Relaxed structures: P-6m2 TaN(11-20) on Pmmn Ag3Sn(100)

2 cells of TaN(11-20) on 1 of Ag3Sn(100), with [1-100] along [001]; the film is strained by +4.5% and +1.8% in the plane and −0.9% along its normal. The learned potential PET-MAD placed the film on the substrate, for up to three pairs of terminations. DFT then relaxed up to 6 Å on each side of the interface, with the rest of the substrate held and the rest of the film rigid, and the same atoms of each slab alone.

The strained slab of P-6m2 TaN(11-20) alone (16 N and 16 Ta atoms), relaxed in r2SCAN+rVV10:
32
Lattice="5.1652 0 0 0 6.0215 0 0 0 23.04" pbc="T T F"
Ta 0.382 1.485 6.593
N 4.126 2.99 6.642
Ta 0.382 4.496 6.593
N 4.125 6.001 6.642
Ta 3.099 1.484 7.876
N 1.401 2.99 7.878
Ta 3.099 4.495 7.876
N 1.401 6.001 7.878
Ta 0.513 1.484 9.373
N 3.947 2.99 9.379
Ta 0.513 4.495 9.373
N 3.947 6 9.379
Ta 3.094 1.484 10.798
N 1.371 2.99 10.81
Ta 3.094 4.495 10.798
N 1.371 6.001 10.81
Ta 0.506 1.485 12.256
N 3.963 2.988 12.25
Ta 0.506 4.496 12.256
N 3.963 5.999 12.25
Ta 3.093 1.483 13.69
N 1.363 2.989 13.668
Ta 3.093 4.494 13.69
N 1.363 5.999 13.668
Ta 0.513 1.487 15.202
N 3.965 2.989 15.193
Ta 0.513 4.498 15.202
N 3.965 6 15.193
Ta 2.922 1.487 16.456
N 1.487 2.991 16.453
Ta 2.922 4.498 16.456
N 1.487 6.002 16.453
